Relaxed structures: Fm-3m NaCl(110) on R-3m RbLaO2(10-14)

4 cells of NaCl(110) on 3 of RbLaO2(10-14), with [1-10] along [20-2-1]; the film is strained by +0.6% and −0.9% in the plane and +0.4% along its normal. The learned potential PET-MAD placed the film on the substrate, for up to three pairs of terminations. DFT then relaxed up to 6 Å on each side of the interface, with the rest of the substrate held and the rest of the film rigid, and the same atoms of each slab alone.

The interface (40 Cl, 21 La, 40 Na, 42 O and 21 Rb atoms), relaxed in r2SCAN+rVV10:
164
Lattice="0 7.7844 0 -11.1671 0 0 0 0 50.4" pbc="T T F"
Rb -11.164 4.903 6.802
Rb -7.441 4.903 6.802
Rb -3.719 4.903 6.802
O -9.307 7.276 7.004
O -5.585 7.276 7.004
O -1.862 7.276 7.004
La -7.446 0.943 7.12
La -3.724 0.943 7.12
La -0.002 0.943 7.12
O -9.306 2.611 7.302
O -5.584 2.611 7.302
O -1.861 2.611 7.302
O -11.164 1.218 9.444
O -7.442 1.218 9.444
O -3.72 1.218 9.444
La -9.309 2.841 9.67
La -5.586 2.841 9.67
La -1.864 2.841 9.67
Rb -9.303 6.656 9.738
Rb -5.58 6.656 9.738
Rb -1.858 6.656 9.738
O -7.444 4.396 9.949
O -3.722 4.396 9.949
O 0 4.396 9.949
O -9.306 2.97 12.161
O -5.583 2.97 12.161
O -1.861 2.97 12.161
Rb -7.445 0.664 12.399
Rb -3.722 0.664 12.399
Rb 0 0.664 12.399
La -7.445 4.557 12.399
La -3.722 4.557 12.399
La 0 4.557 12.399
O -9.306 6.144 12.637
O -5.583 6.144 12.637
O -1.861 6.144 12.637
O -7.445 4.75 14.849
O -3.722 4.75 14.849
O 0 4.75 14.849
Rb -9.306 2.445 15.087
Rb -5.583 2.445 15.087
Rb -1.861 2.445 15.087
La -9.306 6.337 15.087
La -5.583 6.337 15.087
La -1.861 6.337 15.087
O -7.445 0.139 15.325
O -3.722 0.139 15.325
O 0 0.139 15.325
O -9.306 6.53 17.537
O -5.583 6.53 17.537
O -1.861 6.53 17.537
La -7.445 0.332 17.775
La -3.722 0.332 17.775
La 0 0.332 17.775
Rb -7.445 4.224 17.775
Rb -3.722 4.224 17.775
Rb 0 4.224 17.775
O -9.306 1.919 18.013
O -5.583 1.919 18.013
O -1.861 1.919 18.013
O -7.462 0.517 20.235
O -3.705 0.517 20.235
O 0.001 0.505 20.267
Rb -5.584 5.987 20.257
La -5.584 2.095 20.403
Rb -9.32 6.009 20.548
Rb -1.846 6.01 20.546
La -9.315 2.053 20.56
La -1.851 2.055 20.557
O -7.529 3.689 20.684
O -3.639 3.69 20.681
O -11.165 3.673 20.972
O -5.583 2.311 22.679
O -5.583 5.4 22.779
O -1.968 2.277 23.042
La -7.362 3.942 23
La -3.804 3.941 22.996
O -9.199 2.275 23.056
Rb -7.257 7.783 23.24
Rb -3.903 7.783 23.232
La -0.002 3.91 23.317
Rb -0.002 7.782 23.443
O -9.21 5.363 23.479
O -1.959 5.364 23.478
Na -8.53 2.083 25.743
Na -8.575 5.835 25.73
Na -2.602 5.834 25.731
Cl -5.588 2.133 25.779
Na -2.669 2.083 25.769
Cl -5.589 5.996 25.847
Cl -0.015 2.127 25.952
Cl -0.005 5.941 26.111
Cl -8.389 0.12 27.647
Na -5.592 0.149 27.701
Cl -2.794 0.116 27.655
Cl -8.379 3.976 27.73
Na -5.592 4.043 27.725
Cl -2.804 3.981 27.737
Na -0.007 0.137 27.861
Na -0.007 4.008 27.909
Na -8.361 2.048 29.727
Na -2.822 2.048 29.73
Cl -5.591 2.065 29.739
Na -8.368 5.962 29.711
Cl -5.593 5.972 29.748
Na -2.816 5.962 29.715
Cl -0.008 2.056 29.796
Cl -0.007 5.967 29.816
Cl -8.383 0.119 31.723
Na -5.591 0.119 31.723
Cl -2.8 0.119 31.723
Na -0.008 0.119 31.723
Cl -8.383 4.011 31.723
Na -5.591 4.011 31.723
Cl -2.8 4.011 31.723
Na -0.008 4.011 31.723
Na -8.383 2.065 33.694
Cl -5.591 2.065 33.694
Na -2.8 2.065 33.694
Cl -0.008 2.065 33.694
Na -8.383 5.957 33.694
Cl -5.591 5.957 33.694
Na -2.8 5.957 33.694
Cl -0.008 5.957 33.694
Cl -8.383 0.119 35.665
Na -5.591 0.119 35.665
Cl -2.8 0.119 35.665
Na -0.008 0.119 35.665
Cl -8.383 4.011 35.665
Na -5.591 4.011 35.665
Cl -2.8 4.011 35.665
Na -0.008 4.011 35.665
Na -8.383 2.065 37.637
Cl -5.591 2.065 37.637
Na -2.8 2.065 37.637
Cl -0.008 2.065 37.637
Na -8.383 5.957 37.637
Cl -5.591 5.957 37.637
Na -2.8 5.957 37.637
Cl -0.008 5.957 37.637
Cl -8.383 0.118 39.624
Na -5.594 0.119 39.577
Cl -2.799 0.118 39.624
Na -0.011 0.119 39.577
Cl -8.383 4.01 39.624
Na -5.594 4.012 39.577
Cl -2.799 4.01 39.624
Na -0.011 4.012 39.577
Na -8.378 2.067 41.648
Cl -5.59 2.066 41.555
Na -2.794 2.067 41.648
Cl -0.006 2.066 41.555
Na -8.378 5.96 41.648
Cl -5.59 5.958 41.555
Na -2.794 5.96 41.648
Cl -0.006 5.958 41.555
Na -5.59 0.117 43.378
Na -0.007 0.117 43.378
Na -5.59 4.009 43.378
Na -0.007 4.009 43.378
Cl -8.38 0.119 43.574
Cl -2.796 0.119 43.574
Cl -8.38 4.011 43.574
Cl -2.796 4.011 43.574

The strained slab of Fm-3m NaCl(110) alone (40 Cl and 40 Na atoms), relaxed in r2SCAN+rVV10:
80
Lattice="0 7.7844 0 -11.1671 0 0 0 0 32" pbc="T T F"
Cl -5.591 2.07 7.106
Cl -0.007 2.067 7.107
Cl -5.586 5.963 7.104
Cl -0.001 5.961 7.106
Na -8.388 2.072 7.299
Na -2.802 2.071 7.299
Na -8.379 5.963 7.298
Na -2.794 5.963 7.298
Na -5.587 0.125 9.022
Na -0.003 0.122 9.029
Na -5.589 4.018 9.026
Na -0.004 4.016 9.027
Cl -8.379 0.126 9.126
Cl -2.798 0.126 9.126
Cl -8.382 4.02 9.127
Cl -2.796 4.019 9.125
Na -8.373 2.073 11.106
Cl -5.587 2.071 11.061
Na -2.792 2.074 11.104
Cl -0.001 2.07 11.06
Na -8.379 5.966 11.102
Cl -5.588 5.962 11.059
Na -2.797 5.965 11.103
Cl -0.006 5.963 11.061
Cl -8.378 0.126 13.045
Na -5.586 0.126 13.045
Cl -2.795 0.126 13.045
Na -0.003 0.126 13.045
Cl -8.378 4.018 13.045
Na -5.586 4.018 13.045
Cl -2.795 4.018 13.045
Na -0.003 4.018 13.045
Na -8.378 2.072 15.016
Cl -5.586 2.072 15.016
Na -2.795 2.072 15.016
Cl -0.003 2.072 15.016
Na -8.378 5.964 15.016
Cl -5.586 5.964 15.016
Na -2.795 5.964 15.016
Cl -0.003 5.964 15.016
Cl -8.378 0.126 16.987
Na -5.586 0.126 16.987
Cl -2.795 0.126 16.987
Na -0.003 0.126 16.987
Cl -8.378 4.018 16.987
Na -5.586 4.018 16.987
Cl -2.795 4.018 16.987
Na -0.003 4.018 16.987
Na -8.378 2.072 18.958
Cl -5.586 2.072 18.958
Na -2.795 2.072 18.958
Cl -0.003 2.072 18.958
Na -8.378 5.964 18.958
Cl -5.586 5.964 18.958
Na -2.795 5.964 18.958
Cl -0.003 5.964 18.958
Cl -8.378 0.125 20.946
Na -5.589 0.127 20.899
Cl -2.794 0.125 20.946
Na -0.005 0.127 20.899
Cl -8.378 4.017 20.946
Na -5.589 4.019 20.899
Cl -2.794 4.017 20.946
Na -0.005 4.019 20.899
Cl -5.585 2.072 22.877
Cl -0.001 2.072 22.877
Cl -5.585 5.965 22.877
Cl -0.001 5.965 22.877
Na -8.373 2.075 22.97
Na -2.789 2.075 22.97
Na -8.373 5.967 22.97
Na -2.789 5.967 22.97
Na -5.585 0.124 24.7
Na -0.002 0.124 24.7
Na -5.585 4.016 24.7
Na -0.002 4.016 24.7
Cl -8.375 0.126 24.896
Cl -2.791 0.126 24.896
Cl -8.375 4.018 24.896
Cl -2.791 4.018 24.896
